Relaxed structures from a DFT study of acetic acid adsorbed on Ge(100)-(2×1), with one OH and one H on each dimer, and every OH on the same side of the row

They can include metastable forms and reference structures, such as a clean host or a free molecule. Learned potentials proposed many of the starting structures, and made any amorphous part.

A slab (C2Ge56H28O6), relaxed in r2SCAN+rVV10 with the first 32 atoms held:
92
Lattice="11.3135 0 0 0 11.3135 0 0 0 32" pbc="T T F"
H 3.679 0.85 5.012
H 9.329 0.845 5
H 4.81 1.982 5.005
H 10.466 1.981 5.005
H 0.845 3.673 5
H 6.507 3.678 5.011
H 1.98 4.81 5.005
H 7.639 4.811 5.005
H 3.673 6.502 5
H 9.335 6.507 5.012
H 4.809 7.638 5.005
H 10.467 7.639 5.005
H 0.85 9.335 5.012
H 6.502 9.33 5
H 1.982 10.467 5.005
H 7.637 10.466 5.005
Ge 2.828 0 5.94
Ge 8.485 0 5.94
Ge 0 2.828 5.94
Ge 5.657 2.828 5.94
Ge 2.828 5.657 5.94
Ge 8.485 5.657 5.94
Ge 0 8.485 5.94
Ge 5.657 8.485 5.94
Ge 1.414 1.414 7.354
Ge 7.071 1.414 7.354
Ge 4.243 4.243 7.354
Ge 9.899 4.243 7.354
Ge 1.414 7.071 7.354
Ge 7.071 7.071 7.354
Ge 4.243 9.899 7.354
Ge 9.899 9.899 7.354
Ge 11.289 0.02 8.76
Ge 8.492 2.805 8.763
Ge 2.81 2.852 8.759
Ge 0.027 5.645 8.759
Ge 5.634 5.675 8.763
Ge 2.843 8.454 8.759
Ge 8.465 8.509 8.76
Ge 5.685 11.302 8.758
Ge 4.263 1.433 10.09
Ge 7.052 4.232 10.106
Ge 9.911 7.085 10.09
Ge 1.402 9.884 10.085
Ge 9.886 1.408 10.247
Ge 1.425 4.253 10.246
Ge 7.075 9.907 10.248
Ge 4.233 7.058 10.254
Ge 8.518 5.631 11.423
Ge 2.871 11.276 11.402
Ge 5.625 2.852 11.522
Ge 11.297 8.504 11.496
Ge 8.475 0.005 11.73
Ge 11.309 2.836 11.667
Ge 2.829 5.65 11.741
Ge 5.656 8.483 11.678
Ge 1.514 1.331 12.874
Ge 7.164 6.991 12.916
Ge 6.99 1.497 13.035
Ge 9.84 4.304 13.002
Ge 1.33 7.146 13.023
Ge 4.186 9.963 13
Ge 4.296 4.196 13.137
Ge 9.947 9.842 13.083
Ge 0.599 10.823 14.197
Ge 5.141 0.498 14.284
Ge 3.319 2.223 14.255
Ge 7.989 3.347 14.278
Ge 6.272 5.17 14.257
Ge 10.791 6.162 14.276
Ge 8.984 7.911 14.259
Ge 2.327 9 14.264
H 5.481 0.106 15.73
H 8.393 2.998 15.718
H 11.153 5.784 15.722
H 2.684 8.673 15.723
O 0.42 0.321 15.819
O 2.569 2.385 15.919
O 6.11 5.896 15.892
O 8.425 8.303 15.919
H 1.796 1.791 15.971
H 7.724 7.682 16.168
O 5.427 3.262 16.526
H 5.869 5.166 16.484
H 0.102 11.043 16.509
H 3.538 2.118 17.126
C 5.326 2.574 17.537
O 4.221 1.938 17.855
H 6.924 1.396 18.247
H 7.194 3.138 18.396
C 6.453 2.35 18.497
H 6.088 2.279 19.519

A slab (C2Ge56H28O6), relaxed in r2SCAN+rVV10 with the first 32 atoms held:
92
Lattice="11.3135 0 0 0 11.3135 0 0 0 32" pbc="T T F"
H 3.679 0.85 5.012
H 9.329 0.845 5
H 4.81 1.982 5.005
H 10.466 1.981 5.005
H 0.845 3.673 5
H 6.507 3.678 5.011
H 1.98 4.81 5.005
H 7.639 4.811 5.005
H 3.673 6.502 5
H 9.335 6.507 5.012
H 4.809 7.638 5.005
H 10.467 7.639 5.005
H 0.85 9.335 5.012
H 6.502 9.33 5
H 1.982 10.467 5.005
H 7.637 10.466 5.005
Ge 2.828 0 5.94
Ge 8.485 0 5.94
Ge 0 2.828 5.94
Ge 5.657 2.828 5.94
Ge 2.828 5.657 5.94
Ge 8.485 5.657 5.94
Ge 0 8.485 5.94
Ge 5.657 8.485 5.94
Ge 1.414 1.414 7.354
Ge 7.071 1.414 7.354
Ge 4.243 4.243 7.354
Ge 9.899 4.243 7.354
Ge 1.414 7.071 7.354
Ge 7.071 7.071 7.354
Ge 4.243 9.899 7.354
Ge 9.899 9.899 7.354
Ge 11.289 0.02 8.76
Ge 8.492 2.805 8.764
Ge 2.811 2.851 8.759
Ge 0.028 5.645 8.759
Ge 5.635 5.675 8.763
Ge 2.843 8.454 8.759
Ge 8.465 8.509 8.76
Ge 5.685 11.302 8.758
Ge 4.263 1.433 10.09
Ge 7.052 4.231 10.106
Ge 9.911 7.084 10.09
Ge 1.402 9.884 10.086
Ge 9.886 1.407 10.247
Ge 1.425 4.253 10.246
Ge 7.076 9.907 10.248
Ge 4.234 7.058 10.254
Ge 8.518 5.631 11.423
Ge 2.871 11.276 11.403
Ge 5.625 2.852 11.523
Ge 11.297 8.503 11.497
Ge 8.476 0.005 11.73
Ge 11.31 2.836 11.667
Ge 2.83 5.65 11.741
Ge 5.657 8.483 11.678
Ge 1.515 1.331 12.875
Ge 7.165 6.991 12.915
Ge 6.991 1.497 13.035
Ge 9.841 4.303 13.002
Ge 1.331 7.146 13.022
Ge 4.186 9.963 13
Ge 4.297 4.196 13.138
Ge 9.947 9.841 13.083
Ge 0.6 10.822 14.197
Ge 5.143 0.497 14.284
Ge 3.321 2.222 14.256
Ge 7.99 3.347 14.278
Ge 6.274 5.171 14.257
Ge 10.792 6.162 14.276
Ge 8.984 7.911 14.259
Ge 2.327 9 14.264
H 5.483 0.105 15.731
H 8.392 2.999 15.719
H 11.154 5.784 15.722
H 2.685 8.672 15.723
O 0.421 0.32 15.82
O 2.572 2.377 15.922
O 6.116 5.897 15.893
O 8.422 8.298 15.919
H 1.799 1.785 15.972
H 7.721 7.676 16.164
O 5.423 3.266 16.529
H 5.876 5.166 16.485
H 0.104 11.041 16.51
H 3.541 2.113 17.128
C 5.323 2.583 17.544
O 4.223 1.939 17.86
H 6.93 1.426 18.267
H 7.182 3.171 18.409
C 6.447 2.377 18.51
H 6.078 2.307 19.531

A slab (C2Ge56H28O6), relaxed in r2SCAN+rVV10 with the first 32 atoms held:
92
Lattice="11.3135 0 0 0 11.3135 0 0 0 32" pbc="T T F"
H 3.679 0.85 5.012
H 9.329 0.845 5
H 4.81 1.982 5.005
H 10.466 1.981 5.005
H 0.845 3.673 5
H 6.507 3.678 5.011
H 1.98 4.81 5.005
H 7.639 4.811 5.005
H 3.673 6.502 5
H 9.335 6.507 5.012
H 4.809 7.638 5.005
H 10.467 7.639 5.005
H 0.85 9.335 5.012
H 6.502 9.33 5
H 1.982 10.467 5.005
H 7.637 10.466 5.005
Ge 2.828 0 5.94
Ge 8.485 0 5.94
Ge 0 2.828 5.94
Ge 5.657 2.828 5.94
Ge 2.828 5.657 5.94
Ge 8.485 5.657 5.94
Ge 0 8.485 5.94
Ge 5.657 8.485 5.94
Ge 1.414 1.414 7.354
Ge 7.071 1.414 7.354
Ge 4.243 4.243 7.354
Ge 9.899 4.243 7.354
Ge 1.414 7.071 7.354
Ge 7.071 7.071 7.354
Ge 4.243 9.899 7.354
Ge 9.899 9.899 7.354
Ge 11.292 0.018 8.759
Ge 8.495 2.806 8.761
Ge 2.809 2.854 8.759
Ge 0.025 5.647 8.761
Ge 5.635 5.675 8.763
Ge 2.845 8.454 8.76
Ge 8.466 8.506 8.759
Ge 5.684 11.299 8.759
Ge 4.263 1.436 10.087
Ge 7.059 4.234 10.102
Ge 9.911 7.087 10.097
Ge 1.401 9.881 10.086
Ge 9.889 1.407 10.242
Ge 1.431 4.263 10.248
Ge 7.072 9.897 10.246
Ge 4.231 7.054 10.255
Ge 8.513 5.636 11.434
Ge 2.868 11.28 11.398
Ge 5.629 2.86 11.511
Ge 11.309 8.493 11.503
Ge 11.311 2.844 11.66
Ge 5.653 8.473 11.686
Ge 8.48 11.307 11.714
Ge 2.829 5.659 11.755
Ge 1.501 1.332 12.869
Ge 7.161 6.987 12.946
Ge 6.993 1.481 13.002
Ge 9.852 4.314 13.003
Ge 1.337 7.146 13.049
Ge 4.175 9.957 12.994
Ge 4.295 4.197 13.131
Ge 9.949 9.842 13.07
Ge 3.332 2.214 14.209
Ge 0.587 10.836 14.196
Ge 5.148 0.49 14.259
Ge 8.009 3.312 14.253
Ge 6.286 5.127 14.258
Ge 10.802 6.162 14.296
Ge 9 7.915 14.263
Ge 2.307 9.021 14.262
O 2.912 5.762 15.509
H 5.484 0.13 15.715
H 8.369 2.966 15.708
H 11.142 5.782 15.743
H 2.638 8.764 15.733
O 0.414 0.321 15.822
O 2.73 2.46 15.909
O 6.182 5.79 15.943
O 8.467 8.343 15.925
H 1.958 1.9 16.085
H 7.814 7.695 16.223
H 0.002 11.063 16.479
H 5.975 5.099 16.583
C 3.355 5.685 16.64
H 3.186 3.772 16.726
H 4.234 7.607 16.882
O 3.549 4.529 17.272
C 3.719 6.867 17.489
H 2.798 7.314 17.868
H 4.336 6.572 18.334

A slab (C2Ge56H28O6), relaxed in r2SCAN+rVV10 with the first 32 atoms held:
92
Lattice="11.3135 0 0 0 11.3135 0 0 0 32" pbc="T T F"
H 3.679 0.85 5.012
H 9.329 0.845 5
H 4.81 1.982 5.005
H 10.466 1.981 5.005
H 0.845 3.673 5
H 6.507 3.678 5.011
H 1.98 4.81 5.005
H 7.639 4.811 5.005
H 3.673 6.502 5
H 9.335 6.507 5.012
H 4.809 7.638 5.005
H 10.467 7.639 5.005
H 0.85 9.335 5.012
H 6.502 9.33 5
H 1.982 10.467 5.005
H 7.637 10.466 5.005
Ge 2.828 0 5.94
Ge 8.485 0 5.94
Ge 0 2.828 5.94
Ge 5.657 2.828 5.94
Ge 2.828 5.657 5.94
Ge 8.485 5.657 5.94
Ge 0 8.485 5.94
Ge 5.657 8.485 5.94
Ge 1.414 1.414 7.354
Ge 7.071 1.414 7.354
Ge 4.243 4.243 7.354
Ge 9.899 4.243 7.354
Ge 1.414 7.071 7.354
Ge 7.071 7.071 7.354
Ge 4.243 9.899 7.354
Ge 9.899 9.899 7.354
Ge 11.296 0.022 8.762
Ge 2.804 2.848 8.76
Ge 8.515 2.813 8.756
Ge 0.007 5.635 8.762
Ge 5.637 5.682 8.76
Ge 2.853 8.475 8.761
Ge 8.462 8.504 8.763
Ge 5.673 11.281 8.758
Ge 4.229 1.394 10.082
Ge 7.093 4.261 10.082
Ge 9.882 7.063 10.104
Ge 1.426 9.913 10.099
Ge 9.905 1.421 10.249
Ge 1.399 4.237 10.245
Ge 4.25 7.085 10.25
Ge 7.063 9.888 10.255
Ge 5.699 2.791 11.39
Ge 0.025 8.463 11.433
Ge 2.821 0.013 11.504
Ge 8.454 5.68 11.51
Ge 11.305 2.835 11.729
Ge 2.816 5.667 11.668
Ge 5.655 8.484 11.743
Ge 8.49 11.308 11.683
Ge 4.335 4.153 12.859
Ge 9.98 9.806 12.94
Ge 7.013 1.482 12.987
Ge 9.818 4.33 13.029
Ge 1.348 7.135 13.01
Ge 4.167 9.972 13.041
Ge 1.466 1.359 13.079
Ge 7.12 7.02 13.116
Ge 3.433 2.339 14.196
Ge 6.141 5.053 14.224
Ge 5.162 0.524 14.26
Ge 7.965 3.329 14.273
Ge 10.811 6.176 14.291
Ge 9.065 7.977 14.281
Ge 2.304 8.993 14.281
Ge 0.501 10.746 14.257
H 5.536 0.234 15.719
H 8.296 2.953 15.725
H 11.195 5.811 15.732
H 2.642 8.607 15.73
O 3.288 3.151 15.821
O 5.435 5.248 15.897
O 8.821 8.587 15.945
O 11.308 11.174 15.926
H 4.737 4.578 16.019
O 6.049 8.532 15.997
H 7.862 8.678 16.099
H 10.615 10.568 16.223
H 2.888 2.593 16.497
H 5.039 6.553 16.709
C 5.314 8.426 16.973
O 4.748 7.295 17.329
H 4.031 10.027 17.467
H 5.731 10.327 17.846
C 4.946 9.575 17.861
H 4.742 9.237 18.874

A slab (Ge56H24O4), relaxed in r2SCAN+rVV10 with the first 32 atoms held:
84
Lattice="11.3135 0 0 0 11.3135 0 0 0 28" pbc="T T F"
H 3.679 0.85 5.012
H 9.329 0.845 5
H 4.81 1.982 5.005
H 10.466 1.981 5.005
H 0.845 3.673 5
H 6.507 3.678 5.011
H 1.98 4.81 5.005
H 7.639 4.811 5.005
H 3.673 6.502 5
H 9.335 6.507 5.012
H 4.809 7.638 5.005
H 10.467 7.639 5.005
H 0.85 9.335 5.012
H 6.502 9.33 5
H 1.982 10.467 5.005
H 7.637 10.466 5.005
Ge 2.828 0 5.94
Ge 8.485 0 5.94
Ge 0 2.828 5.94
Ge 5.657 2.828 5.94
Ge 2.828 5.657 5.94
Ge 8.485 5.657 5.94
Ge 0 8.485 5.94
Ge 5.657 8.485 5.94
Ge 1.414 1.414 7.354
Ge 7.071 1.414 7.354
Ge 4.243 4.243 7.354
Ge 9.899 4.243 7.354
Ge 1.414 7.071 7.354
Ge 7.071 7.071 7.354
Ge 4.243 9.899 7.354
Ge 9.899 9.899 7.354
Ge 11.292 0.021 8.76
Ge 2.807 2.85 8.76
Ge 8.505 2.809 8.759
Ge 0.02 5.637 8.76
Ge 5.636 5.678 8.761
Ge 2.848 8.466 8.759
Ge 8.464 8.506 8.761
Ge 5.676 11.294 8.76
Ge 4.245 1.417 10.092
Ge 7.074 4.246 10.092
Ge 9.901 7.074 10.092
Ge 1.417 9.902 10.092
Ge 9.897 1.413 10.249
Ge 1.412 4.241 10.249
Ge 4.24 7.07 10.249
Ge 7.069 9.898 10.249
Ge 5.668 2.824 11.459
Ge 8.495 5.653 11.461
Ge 0.011 8.48 11.459
Ge 2.838 11.31 11.46
Ge 8.482 0 11.704
Ge 11.31 2.828 11.705
Ge 2.825 5.657 11.704
Ge 5.653 8.485 11.705
Ge 1.488 1.343 13
Ge 7 1.484 13.016
Ge 4.317 4.17 12.997
Ge 9.828 4.312 13.016
Ge 7.144 6.999 13.001
Ge 1.343 7.141 13.016
Ge 9.974 9.828 12.998
Ge 4.171 9.969 13.016
Ge 3.375 2.295 14.243
Ge 6.201 5.122 14.245
Ge 9.031 7.952 14.243
Ge 0.545 10.779 14.245
Ge 5.145 0.51 14.276
Ge 7.973 3.338 14.277
Ge 10.802 6.167 14.276
Ge 2.317 8.995 14.277
H 5.509 0.15 15.725
H 8.338 2.977 15.726
H 11.165 5.807 15.725
H 2.681 8.634 15.725
O 0.158 0.056 15.901
O 2.995 2.891 15.899
O 5.814 5.711 15.901
O 8.65 8.547 15.899
H 5.2 5.118 16.349
H 2.39 2.296 16.356
H 8.043 7.952 16.355
H 10.859 10.775 16.351
